Relaxed point defects in As2TeSe2 (P21/m)

Each is one defect in a periodic cell, named by the atoms that it adds and removes. Nearby atoms may have rearranged, and its site needn't be the most stable one. Unless it was free, the lattice is the bulk crystal's, which may come from another functional.

One Se vacancy (As20Se19Te10, charge +2), relaxed in r2SCAN+rVV10:
49
Lattice="6.8598 -7.698 0.0593 4.7115 3.849 9.7243 -2.1482 -7.698 9.6649" pbc="T T T"
As 7.032 -6.756 2.272
As 3.94 -4.881 2.271
Se 6.134 -8.634 3.53
Se 2.857 -2.99 3.515
Se 6.057 -4.925 3.569
Se 8.557 -4.739 6.059
Se 2.097 -0.597 6.055
Se 5.494 -10.674 6.297
Se 1.939 -4.917 6.315
Se 5.215 -2.86 6.343
Se 5.298 -6.803 6.499
As 7.456 -2.853 7.282
As 7.713 -6.635 7.365
As 0.668 -6.909 7.454
As 4.474 -12.547 7.574
As 0.702 -3.179 7.555
As 4.153 -0.803 7.628
As 4.372 -8.518 8.057
As 4.168 -4.836 8.083
As 4.259 2.892 8.205
Te -0.449 -4.829 9.382
Te -0.39 -8.659 9.575
Te 3.008 -6.772 9.701
Te 2.996 0.971 9.682
Te 6.449 -8.657 9.801
Te 6.448 -4.822 9.835
Te 2.968 -2.919 9.849
Te 6.446 -1.031 9.8
Te 2.883 -10.527 10.041
Te 9.967 -2.794 9.982
As 5.2 0.782 11.352
As 5.181 -10.468 11.497
As 5.186 -6.678 11.47
As 5.333 -2.923 11.48
As 2.02 -4.482 11.84
As 1.93 -8.947 11.974
As 8.699 -4.766 12.005
As 8.835 -8.493 12.127
Se 4.059 -4.813 13.038
Se 4.122 -8.851 13.077
Se 4.214 -0.835 13.052
Se 7.425 -3.007 13.231
Se 7.791 -10.399 13.267
Se 7.607 -6.707 13.306
Se 6.366 -8.681 15.735
Se 6.411 -4.929 15.873
Se 3.231 -2.87 15.915
Se 3.094 -6.676 16.01
As 5.332 -6.757 17.125

One Se vacancy (As20Se19Te10, charge -2), relaxed in r2SCAN+rVV10:
49
Lattice="6.8598 -7.698 0.0593 4.7115 3.849 9.7243 -2.1482 -7.698 9.6649" pbc="T T T"
As 7.051 -6.729 2.189
As 3.945 -4.902 2.166
Se 6.183 -8.64 3.445
Se 6.055 -4.937 3.483
Se 2.974 -2.982 3.528
Se 8.558 -4.836 6.027
Se 1.91 -0.73 6.102
Se 5.386 -10.63 6.416
Se 5.244 -6.805 6.38
Se 1.992 -4.717 6.352
Se 5.38 -2.834 6.423
As 7.59 -6.715 7.294
As 7.687 -2.856 7.36
As 0.555 -6.731 7.561
As 0.658 -2.992 7.63
As 4.251 -12.378 7.937
As 4.264 -1.146 7.925
As 4.241 -8.549 7.955
As 3.983 -4.81 7.988
Te -0.369 -8.637 9.465
Te -0.351 -4.825 9.492
Te 2.935 -6.763 9.689
Te 2.961 -2.907 9.676
Te 6.458 -0.98 9.726
Te 3.031 0.966 9.736
Te 2.965 -10.577 9.775
Te 6.438 -8.615 9.755
Te 6.449 -4.851 9.828
Te 9.958 -2.921 9.878
As 5.129 -10.413 11.33
As 5.289 -3.003 11.393
As 5.161 0.84 11.409
As 5.065 -6.662 11.454
As 8.7 -4.844 11.849
As 8.807 -8.53 12.067
As 1.812 -4.734 12.096
As 1.765 -8.691 12.261
Se 4.03 -8.786 12.99
Se 4.081 -4.829 12.993
Se 4.162 -0.811 13.049
Se 7.447 -2.941 13.118
Se 7.801 -10.57 13.296
Se 7.661 -6.747 13.27
Se 6.702 -8.77 15.919
Se 6.613 -4.847 16.012
Se 3.253 -2.876 16.014
Se 3.31 -6.685 16.062
As 5.406 -6.578 17.267
As 2.225 -4.892 17.586

One Te vacancy (As20Se20Te9, charge +2), loosely relaxed in r2SCAN+rVV10:
49
Lattice="6.8598 -7.698 0.0593 4.7115 3.849 9.7243 -2.1482 -7.698 9.6649" pbc="T T T"
As 7.278 -6.782 1.774
As 4.165 -4.61 2.137
Se 5.997 -8.676 3.325
Se 6.277 -4.715 3.32
Se 2.861 -6.597 3.458
Se 3.008 -2.728 3.489
Se 1.645 -4.802 6.056
Se 5.48 -6.698 6.193
Se 8.734 -4.759 6.323
Se 1.875 -0.983 6.294
Se 5.313 -10.406 6.446
Se 5.314 -3.049 6.375
As 0.759 -6.699 7.296
As 7.637 -6.739 7.507
As 4.456 -4.936 7.64
As 7.521 -3.059 7.646
As 0.7 -2.804 7.587
As 4.44 -8.639 7.835
As 4.109 -12.499 8.096
As 4.194 -0.902 8.124
Te 6.404 -4.874 9.535
Te 6.45 -8.615 9.593
Te 3.03 -10.448 9.71
Te 6.382 -12.546 9.77
Te -0.431 -8.647 9.755
Te 9.826 -6.753 9.81
Te 3.018 -3.015 9.77
Te 9.795 -2.871 9.776
Te 6.411 -0.916 9.797
As 5.253 -10.682 11.344
As 5.14 1.055 11.42
As 5.34 -2.787 11.479
As 8.939 -9.026 11.714
As 1.921 -5.056 11.975
As 8.534 -4.687 11.981
As 1.973 -8.538 12.119
As 5.047 -6.695 12.066
Se 4.102 -1.115 12.998
Se 7.696 -10.884 13.051
Se 7.23 -6.667 13.172
Se 0.628 -6.81 13.273
Se 4.01 -4.859 13.324
Se 4.108 -8.619 13.374
Se 6.409 -4.766 15.725
Se 6.584 -8.553 15.976
Se 3.13 -6.742 16.157
Se 3.188 -2.876 16.156
As 5.478 -6.676 17.056
As 2.226 -4.806 17.634

One Te vacancy (As20Se20Te9, charge -2), loosely relaxed in r2SCAN+rVV10:
49
Lattice="6.8598 -7.698 0.0593 4.7115 3.849 9.7243 -2.1482 -7.698 9.6649" pbc="T T T"
As 7.078 -6.856 1.855
As 4 -4.506 1.942
Se 6.158 -8.654 3.296
Se 6.094 -4.641 3.339
Se 2.664 -2.91 3.416
Se 5.217 -6.893 6.038
Se 1.848 -5.012 6.049
Se 5.423 -10.573 6.302
Se 5.298 -2.899 6.325
Se 8.569 -4.762 6.381
Se 1.974 -1.106 6.422
As 4.403 -8.746 7.43
As 3.83 -5.399 7.422
As 1.641 -6.757 7.662
As 7.309 -3.153 7.729
As 4.174 -12.569 7.917
As 7.844 -6.688 7.891
As 0.721 -2.749 7.938
As 4.103 -1.312 7.908
Te 6.469 -8.646 9.618
Te 6.359 -4.977 9.604
Te 2.987 -3.137 9.578
Te 3.025 0.921 9.618
Te 6.369 -12.53 9.806
Te -0.405 -8.535 9.81
Te 9.765 -2.81 9.794
Te 6.433 -0.903 9.767
Te 2.97 -10.313 9.895
As 5.178 -10.752 11.41
As 8.561 -5.048 11.63
As 5.443 -2.753 11.586
As 5.451 1.03 11.607
As 8.817 -8.708 11.728
As 4.361 -6.758 11.801
As 2.147 -8.035 12.087
As 1.736 -4.685 12.14
Se 7.45 -3.022 12.962
Se 4.145 -1.082 13.014
Se 7.727 -6.873 13.054
Se 4.026 -4.781 13.17
Se 7.596 -10.491 13.252
Se 4.082 -8.493 13.44
Se 0.786 -6.518 13.466
Se 6.714 -4.832 15.892
Se 6.601 -8.465 16.036
Se 3.342 -6.484 16.131
Se 3.054 -2.749 16.161
As 5.538 -6.71 17.239
As 2.361 -4.687 17.538

One As vacancy (As19Se20Te10, charge -3), loosely relaxed in r2SCAN+rVV10:
49
Lattice="6.8598 -7.698 0.0593 4.7115 3.849 9.7243 -2.1482 -7.698 9.6649" pbc="T T T"
As 3.906 -4.778 2.455
Se 6.285 -8.705 3.312
Se 6.19 -4.726 3.351
Se 2.727 -2.931 3.544
Se 2.982 -6.705 3.645
Se 1.615 -4.85 6.228
Se 1.865 -0.853 6.248
Se 5.487 -6.591 6.302
Se 8.839 -4.772 6.33
Se 5.211 -2.855 6.311
Se 5.307 -10.544 6.45
As 0.585 -6.745 7.448
As 7.673 -6.821 7.534
As 4.531 -4.767 7.689
As 0.51 -3.157 7.696
As 7.9 -2.809 7.664
As 4.146 -12.577 7.825
As 4.303 -1.04 7.898
As 4.247 -8.761 8.093
Te 9.827 -2.877 9.644
Te 6.352 -12.59 9.682
Te 2.973 -10.631 9.676
Te 6.424 -8.653 9.673
Te -0.495 -8.61 9.652
Te 6.432 -4.763 9.669
Te 6.433 -0.991 9.668
Te 2.986 -6.71 9.786
Te 9.846 -6.716 9.824
Te 2.992 -2.89 9.773
As 5.214 -6.707 11.417
As 5.127 -2.905 11.443
As 4.996 -10.702 11.534
As 5.223 1.028 11.553
As 1.935 -8.412 11.798
As 8.8 -8.744 11.879
As 1.889 -4.791 11.911
As 8.845 -4.924 11.99
Se 4.096 -8.635 12.988
Se 4.115 -4.798 13.015
Se 4.059 -0.997 13.014
Se 0.856 -6.695 13.138
Se 7.643 -10.621 13.189
Se 7.618 -6.72 13.197
Se 6.707 -8.714 15.976
Se 6.39 -4.788 15.996
Se 3.115 -2.899 16.005
Se 3.202 -6.802 16.089
As 5.195 -6.53 17.45
As 1.961 -4.775 17.649

One interstitial Se atom (As20Se21Te10, charge -2), relaxed in r2SCAN+rVV10:
51
Lattice="6.8598 -7.698 0.0593 4.7115 3.849 9.7243 -2.1482 -7.698 9.6649" pbc="T T T"
As 3.513 -4.855 2.116
As 6.876 -6.627 2.769
Se 2.638 -2.983 3.359
Se 6.009 -8.804 3.481
Se 5.366 -4.948 3.627
Se 7.88 -5.688 4.924
Se 1.546 -1.325 5.95
Se 1.723 -4.887 6.161
Se 5.006 -7.069 6.293
Se 5.252 -2.766 6.346
Se 5.16 -10.71 6.441
As 7.331 -7.008 6.873
As 0.83 -6.78 7.488
As 0.733 -3.14 7.612
As 4.365 -0.828 7.578
As 8.001 -2.739 7.831
As 4.21 -8.793 7.901
As 4.324 -4.446 7.925
As 4.238 -12.359 8.018
Te 2.895 -2.877 9.488
Te 6.205 -0.925 9.58
Te 2.938 -10.762 9.72
Te 6.489 -8.66 9.674
Te -0.436 -4.948 9.667
Te 6.416 -4.775 9.655
Te 3.124 -6.761 9.761
Te 9.732 -6.709 9.825
Te -0.305 -8.535 9.935
Te 9.906 -2.897 9.896
As 5.516 -10.591 11.357
As 5.352 -6.766 11.449
As 5.309 1.052 11.366
As 8.771 -4.938 11.622
As 2.284 -8.533 11.697
As 5.121 -3.016 11.701
As 8.862 -8.551 11.819
As 1.912 -4.911 11.78
Se 7.42 -10.772 12.98
Se 4.394 -8.692 12.988
Se 1.208 -6.879 13.108
Se 7.663 -6.841 13.102
Se 4.128 -4.841 13.058
Se 7.128 -2.923 13.113
Se 3.971 -1.057 13.102
Se 3.277 -6.662 16.035
Se 6.571 -4.86 16.016
Se 6.557 -8.522 16.142
Se 7.207 -11.933 16.228
Se 3.341 -3.047 16.179
As 5.424 -6.672 17.534
As 2.282 -4.631 17.799

One interstitial Te atom (As20Se20Te11, charge -2), loosely relaxed in r2SCAN+rVV10:
51
Lattice="6.8598 -7.698 0.0593 4.7115 3.849 9.7243 -2.1482 -7.698 9.6649" pbc="T T T"
As 3.419 -4.902 2.057
As 6.868 -6.494 2.273
Se 6.098 -8.512 3.387
Se 5.406 -4.893 3.361
Se 2.764 -2.909 3.48
Te 8.214 -5.292 4.323
Se 1.584 -0.796 6.146
Se 5.188 -10.616 6.151
Se 1.772 -4.734 6.233
Se 5.301 -6.552 6.35
Se 4.983 -2.849 6.399
As 4.122 -8.913 7.539
As 0.748 -6.566 7.642
As 0.696 -2.948 7.588
As 4.224 -12.514 7.696
As 7.309 -6.949 7.668
As 7.9 -2.682 7.71
As 4.188 -4.692 7.848
As 4.038 -1.064 7.767
Te -0.504 -4.783 9.333
Te 3.148 -10.716 9.365
Te 6.371 -8.687 9.548
Te 2.731 -2.894 9.55
Te 6.105 -0.909 9.598
Te 6.345 -4.662 9.732
Te 9.777 -2.68 9.673
Te 9.855 -6.504 9.795
Te -0.177 -8.502 9.858
Te 3.081 -6.849 9.871
As 5.408 -6.652 11.281
As 5.24 1.122 11.274
As 8.772 -4.848 11.622
As 5.027 -2.854 11.62
As 8.785 -8.487 11.827
As 2.032 -5.428 11.869
As 2.323 -9.156 11.953
As 5.931 -10.773 12.422
Se 7.721 -6.571 13.049
Se 4.17 -4.976 12.988
Se 4.043 -0.867 13.012
Se 7.021 -2.803 13.099
Se 1.384 -7.353 13.224
Se 4.453 -9.037 13.292
Se 7.984 -10.134 13.457
Se 6.39 -8.485 16
Se 6.633 -4.956 15.972
Se 3.523 -3.062 15.993
Se 3.136 -6.607 16.132
Se 7.153 -11.981 16.262
As 5.523 -6.631 17.486
As 2.474 -4.744 17.588

One interstitial Te atom (As20Se20Te11, charge -1, atomic moments summing to 0.6 μB), loosely relaxed in r2SCAN+rVV10:
51
Lattice="6.8598 -7.698 0.0593 4.7115 3.849 9.7243 -2.1482 -7.698 9.6649" pbc="T T T"
As 3.546 -4.934 2.074
As 6.848 -6.594 2.17
Se 5.611 -4.738 3.307
Se 2.672 -2.889 3.276
Se 5.939 -8.514 3.407
Te 8.348 -5.79 4.136
Se 5.157 -10.594 6.235
Se 1.867 -4.758 6.292
Se 5.094 -2.744 6.297
Se 1.627 -0.882 6.275
Se 5.348 -6.55 6.375
Se 9.083 -4.399 6.596
As 4.036 -8.951 7.631
As 4.428 -12.63 7.673
As 4.306 -4.682 7.749
As 0.853 -3.023 7.66
As 7.828 -2.646 7.732
As 4.125 -1.027 7.737
As 7.328 -7.014 7.796
As 0.76 -6.626 7.787
Te 6.383 -12.473 9.547
Te 2.996 -10.704 9.501
Te 6.397 -4.69 9.649
Te 2.85 -2.847 9.604
Te 6.203 -0.883 9.618
Te 6.353 -8.784 9.67
Te 9.708 -2.713 9.666
Te 3.084 -6.741 9.791
Te 9.761 -6.657 9.766
Te -0.392 -8.456 9.855
As 1.835 -8.945 11.293
As 5.441 -6.912 11.445
As 5.169 0.902 11.439
As 5.231 -3.066 11.518
As 8.71 -4.882 11.594
As 2.191 -5.158 11.726
As 8.838 -8.577 11.997
As 5.861 -10.537 12.425
Se 4.516 -8.646 13.04
Se 4.249 -4.83 13.024
Se 7.637 -6.616 13.066
Se 7.189 -2.882 13.107
Se 4.138 -0.774 13.071
Se 1.54 -7.045 13.211
Se 7.98 -10.194 13.571
Se 6.403 -8.429 16.028
Se 6.58 -4.861 16.008
Se 3.434 -2.852 16.046
Se 3.035 -6.56 16.132
As 5.476 -6.658 17.488
As 2.085 -4.89 17.653

One interstitial As atom (As21Se20Te10, charge +5), relaxed in r2SCAN+rVV10:
51
Lattice="6.8598 -7.698 0.0593 4.7115 3.849 9.7243 -2.1482 -7.698 9.6649" pbc="T T T"
As 7.105 -6.788 1.855
As 3.851 -4.656 2.156
Se 6.045 -8.625 3.403
Se 2.928 -2.746 3.43
Se 2.811 -6.449 3.501
Se 6.286 -4.846 3.469
Se 2.089 -8.594 6.208
Se 1.779 -4.925 6.223
Se 5.183 -2.897 6.227
Se 5.411 -10.585 6.3
Se 1.841 -1.273 6.295
Se 5.441 -6.766 6.404
Se 8.545 -4.546 6.388
As 4.196 -12.409 7.507
As 1.031 -6.838 7.583
As 0.762 -3.089 7.619
As 7.247 -2.906 7.662
As 3.895 -1.33 7.66
As 4.185 -4.982 7.8
As 4.328 -8.695 7.933
As 7.417 -6.684 7.888
Te 3.017 -6.765 9.521
Te 6.331 -4.766 9.493
Te 3.011 -3.003 9.635
Te 3.05 -10.548 9.679
Te 6.496 -8.663 9.727
Te -0.516 -8.655 9.837
Te 9.721 -2.789 9.775
Te 6.379 -12.622 9.913
Te 3.095 0.988 9.904
Te 6.402 -0.861 9.978
As 1.65 -8.768 11.468
As 1.659 -4.846 11.647
As 8.976 -8.657 11.678
As 5.556 -6.956 11.668
As 8.794 -4.937 11.659
As 5.221 1.1 11.662
As 5.397 -10.955 11.769
As 5.443 -2.52 11.86
Se 7.658 -6.895 13.048
Se 7.518 -10.811 13.078
Se 4.306 -8.584 13.102
Se 0.733 -6.799 13.168
Se 4.038 -4.793 13.158
Se 4.115 -0.94 13.185
As 3.1 -6.722 14.044
Se 2.862 -2.795 15.916
Se 6.767 -8.388 15.987
Se 3.319 -6.73 16.321
As 5.896 -6.606 17.344
As 8.515 -12.062 17.398

One interstitial As atom (As21Se20Te10, charge +3), loosely relaxed in r2SCAN+rVV10:
51
Lattice="6.8598 -7.698 0.0593 4.7115 3.849 9.7243 -2.1482 -7.698 9.6649" pbc="T T T"
As 7.269 -6.883 1.535
As 3.865 -4.953 2.253
Se 6.347 -8.576 3.261
Se 6.078 -4.869 3.263
Se 2.733 -3.132 3.412
As 7.145 -6.919 4.837
Se 5.237 -2.875 6.207
Se 5.436 -10.54 6.4
Se 5.406 -6.774 6.445
Se 8.77 -4.675 6.366
Se 1.989 -4.635 6.356
Se 1.876 -0.638 6.354
As 7.484 -2.832 7.313
As 0.605 -6.987 7.652
As 4.024 -4.42 7.734
As 0.661 -3.001 7.658
As 4.382 -12.632 7.861
As 7.698 -6.696 7.934
As 4.363 -8.878 8.008
As 4.292 -0.76 7.965
Te -0.421 -8.74 9.545
Te -0.388 -4.824 9.486
Te 9.844 -2.909 9.634
Te 3.051 1.02 9.613
Te 3.021 -10.596 9.717
Te 3.004 -2.789 9.665
Te 6.463 -8.667 9.767
Te 6.448 -1.027 9.778
Te 3.055 -6.654 9.852
Te 6.42 -4.776 9.937
As 4.988 -10.489 11.544
As 5.184 -6.688 11.496
As 5.143 -2.96 11.538
As 1.958 -8.366 11.664
As 5.45 0.64 11.692
As 8.42 -4.828 11.906
As 1.999 -4.66 11.917
As 8.788 -8.59 12.153
Se 4.014 -8.739 13.014
Se 0.915 -6.594 13.027
Se 4.149 -4.807 13.093
Se 4.186 -0.934 13.187
Se 7.488 -3.023 13.28
Se 7.781 -10.446 13.365
Se 7.642 -6.713 13.352
Se 6.413 -8.726 15.722
Se 3.144 -6.755 15.986
Se 6.472 -4.971 15.962
Se 3.294 -2.855 16.031
As 5.353 -6.851 17.029
As 2.019 -4.803 17.583

One interstitial As atom (As21Se20Te10, charge +4, atomic moments summing to 0.7 μB), loosely relaxed in r2SCAN+rVV10:
51
Lattice="6.8598 -7.698 0.0593 4.7115 3.849 9.7243 -2.1482 -7.698 9.6649" pbc="T T T"
As 7.21 -6.777 1.852
As 3.918 -4.639 2.173
Se 6.071 -8.595 3.377
Se 6.279 -4.786 3.43
Se 2.86 -6.446 3.492
Se 2.934 -2.754 3.453
Se 2.105 -8.566 6.182
Se 1.772 -4.908 6.222
Se 5.426 -10.577 6.34
Se 8.483 -4.538 6.317
Se 5.162 -2.864 6.254
Se 1.841 -1.233 6.316
Se 5.431 -6.751 6.377
As 4.203 -12.418 7.549
As 1.031 -6.825 7.58
As 0.772 -3.059 7.641
As 7.276 -2.9 7.695
As 3.921 -1.315 7.707
As 7.411 -6.666 7.834
As 4.184 -4.988 7.774
As 4.329 -8.716 7.976
Te 3.01 -6.763 9.504
Te 6.32 -4.763 9.473
Te 9.681 -2.791 9.64
Te 3.1 -10.543 9.695
Te 6.516 -8.627 9.742
Te 3.007 -3.01 9.671
Te 6.382 -12.605 9.828
Te -0.527 -8.676 9.8
Te 3.094 0.993 9.901
Te 6.376 -0.885 9.978
As 1.544 -8.703 11.536
As 8.824 -4.864 11.621
As 5.204 1.071 11.64
As 5.397 -10.898 11.651
As 8.984 -8.648 11.675
As 1.619 -4.913 11.697
As 5.563 -6.948 11.786
As 5.456 -2.555 11.851
Se 0.364 -6.853 12.995
Se 7.513 -10.829 13.053
Se 7.721 -6.822 13.057
Se 4.499 -8.632 13.199
Se 4.147 -0.95 13.174
Se 3.912 -4.947 13.273
As 3.021 -6.916 14.209
Se 6.801 -8.383 15.944
Se 2.862 -2.798 15.886
Se 3.455 -6.737 16.503
As 8.479 -12.058 17.324
As 5.944 -6.603 17.288

Se in place of one As atom (As19Se21Te10, charge +1), loosely relaxed in r2SCAN+rVV10:
50
Lattice="6.8598 -7.698 0.0593 4.7115 3.849 9.7243 -2.1482 -7.698 9.6649" pbc="T T T"
As 4.027 -4.781 2.337
Se 6.202 -8.728 3.394
Se 6.225 -4.809 3.364
Se 2.928 -6.764 3.547
Se 2.914 -2.889 3.588
Se 1.828 -4.805 6.155
Se 1.786 -0.984 6.168
Se 8.666 -4.804 6.27
Se 5.339 -10.6 6.397
Se 5.343 -6.741 6.407
Se 5.374 -2.88 6.388
As 0.706 -2.904 7.348
As 0.662 -6.754 7.386
As 7.504 -6.767 7.499
As 7.51 -2.91 7.471
As 4.288 -12.45 7.943
As 4.287 -4.835 8.016
As 4.289 -8.646 8.05
As 4.29 -0.972 8.056
Te -0.442 -8.675 9.645
Te 6.424 -12.459 9.708
Te 2.979 -10.569 9.74
Te 6.437 -8.676 9.713
Te 3.011 -6.734 9.718
Te 6.444 -4.817 9.687
Te 3.013 -2.895 9.728
Te 6.436 -0.933 9.716
Te 2.992 0.939 9.723
Te 9.823 -2.881 9.769
Se 5.16 -14.42 11.218
As 5.151 -6.741 11.428
As 5.155 -2.868 11.42
As 5.061 -10.576 11.489
As 5.067 0.972 11.503
As 1.874 -8.633 12.021
As 1.917 -4.8 12.03
As 8.739 -4.821 12.049
As 8.737 -8.679 12.069
Se 4.119 -4.83 13.04
Se 4.104 -0.987 13.037
Se 4.085 -8.66 13.055
Se 0.768 -6.741 13.234
Se 7.649 -10.603 13.324
Se 7.604 -6.774 13.273
Se 6.523 -8.564 15.905
Se 6.517 -4.765 15.871
Se 3.183 -6.698 16.055
Se 3.18 -2.861 16.053
As 5.397 -6.707 17.081
As 2.119 -4.859 17.606

Te in place of one As atom (As19Se20Te11, charge +1), loosely relaxed in r2SCAN+rVV10:
50
Lattice="6.8598 -7.698 0.0593 4.7115 3.849 9.7243 -2.1482 -7.698 9.6649" pbc="T T T"
Te 7.355 -6.731 1.829
As 4.002 -4.783 2.337
Se 6.156 -8.786 3.466
Se 2.875 -6.769 3.544
Se 6.169 -4.742 3.457
Se 2.89 -2.913 3.548
Se 1.798 -0.933 6.137
Se 1.813 -4.79 6.176
Se 8.65 -4.786 6.219
Se 5.337 -10.579 6.403
Se 5.329 -6.723 6.405
Se 5.325 -2.864 6.398
As 0.667 -6.761 7.413
As 7.524 -6.736 7.44
As 0.697 -2.885 7.358
As 7.51 -2.898 7.436
As 4.306 -12.502 7.984
As 4.284 -8.658 8.019
As 4.271 -4.821 8.016
As 4.289 -0.962 8.011
Te -0.401 -8.728 9.613
Te -0.393 -4.737 9.61
Te 2.992 -10.578 9.742
Te 6.425 -8.649 9.717
Te 2.992 -6.735 9.727
Te 6.43 -4.804 9.698
Te 2.997 -2.887 9.731
Te 6.426 -0.951 9.711
Te 9.843 -6.749 9.784
Te 9.8 -2.888 9.752
As 5.113 -10.515 11.439
As 5.154 -6.709 11.399
As 5.154 -2.886 11.414
As 5.087 0.9 11.458
As 1.916 -8.651 11.991
As 8.747 -8.661 12.043
As 1.943 -4.771 11.992
As 8.705 -4.831 12.062
Se 4.106 -8.668 13.037
Se 4.122 -4.805 13.038
Se 4.095 -0.984 13.039
Se 7.653 -10.587 13.28
Se 0.852 -6.751 13.271
Se 7.581 -6.767 13.265
Se 6.52 -8.64 15.874
Se 6.515 -4.794 15.889
Se 3.194 -6.719 16.051
Se 3.184 -2.872 16.073
As 5.404 -6.759 17.084
As 2.141 -4.844 17.656

As in place of one Se atom (As21Se19Te10, charge -1), loosely relaxed in r2SCAN+rVV10:
50
Lattice="6.8598 -7.698 0.0593 4.7115 3.849 9.7243 -2.1482 -7.698 9.6649" pbc="T T T"
As 7.609 -6.639 2.088
As 4.176 -4.831 2.38
Se 6.279 -8.783 3.41
Se 6.38 -4.808 3.486
Se 3.073 -6.643 3.592
Se 3.05 -2.874 3.611
Se 1.669 -4.803 6.011
Se 1.712 -1.039 6.022
Se 8.711 -4.888 6.348
Se 5.272 -10.54 6.352
Se 5.384 -6.698 6.382
Se 5.375 -2.882 6.381
As 0.689 -6.735 7.26
As 0.608 -2.893 7.284
As 7.567 -6.783 7.468
As 7.641 -3.033 7.833
As 4.439 -1.09 7.783
As 4.345 -4.833 7.942
As 4.042 -12.399 7.986
As 4.215 -8.639 7.981
Te 2.98 -10.563 9.625
Te 6.469 -4.851 9.561
Te 6.455 -1.002 9.582
Te 6.398 -8.675 9.728
Te -0.417 -8.604 9.713
Te 2.979 -6.732 9.68
Te 2.976 -2.883 9.712
Te 9.822 -2.889 9.669
Te 6.412 -12.529 9.82
Te 9.848 -6.717 9.922
As 5.336 -10.649 11.392
As 5.163 1.149 11.415
As 4.993 -6.846 11.505
As 4.884 -2.869 11.564
As 8.749 -8.488 11.839
As 1.832 -8.628 12.044
As 1.722 -4.812 11.962
As 8.825 -4.774 11.978
Se 3.973 -1.09 13.045
Se 7.407 -10.689 13.144
Se 4.085 -8.524 13.064
Se 3.979 -4.798 13.051
Se 7.682 -6.695 13.189
As 0.647 -6.764 13.301
Se 6.566 -4.671 15.894
Se 6.672 -8.563 16.036
Se 3.28 -6.835 16.009
Se 3.12 -3.034 16.02
As 5.386 -6.863 17.236
As 2.164 -4.672 17.649

As in place of one Te atom (As21Se20Te9, charge -1), relaxed in r2SCAN+rVV10:
50
Lattice="6.8598 -7.698 0.0593 4.7115 3.849 9.7243 -2.1482 -7.698 9.6649" pbc="T T T"
As 7.25 -6.724 1.781
As 4.033 -4.807 2.326
Se 6.233 -8.69 3.371
Se 6.227 -4.825 3.374
Se 2.929 -6.731 3.524
Se 2.954 -2.862 3.568
Se 8.63 -4.795 6.248
Se 1.749 -0.97 6.158
Se 5.37 -10.682 6.347
Se 1.875 -4.834 6.256
Se 5.305 -6.731 6.413
Se 5.366 -2.799 6.36
As 0.631 -2.897 7.406
As 7.465 -6.753 7.466
As 0.71 -6.746 7.462
As 7.505 -2.896 7.466
As 4.364 -12.437 7.92
As 4.359 -1.047 7.917
As 4.146 -8.483 8.186
As 4.148 -4.956 8.172
Te 2.986 -10.566 9.725
Te -0.436 -8.652 9.668
Te 6.44 -8.66 9.709
As 3.081 -6.735 9.666
Te -0.423 -4.812 9.657
Te 6.444 -4.802 9.688
Te 2.989 -2.909 9.726
Te 6.43 -0.961 9.68
Te 9.837 -6.753 9.837
Te 9.844 -2.869 9.827
As 5.045 -6.719 11.28
As 5.133 -10.563 11.386
As 5.116 -2.878 11.419
As 5.105 0.978 11.432
As 1.882 -8.646 11.993
As 1.86 -4.799 11.993
As 8.761 -4.81 11.96
As 8.732 -8.611 12.054
Se 4.094 -8.631 12.975
Se 4.085 -4.847 12.979
Se 4.107 -1.009 13.024
Se 7.63 -10.652 13.286
Se 0.779 -6.759 13.256
Se 7.666 -6.764 13.266
Se 6.554 -8.6 15.922
Se 6.575 -4.759 15.981
Se 3.221 -6.703 16.065
Se 3.236 -2.906 16.084
As 5.396 -6.754 17.156
As 2.138 -4.806 17.717
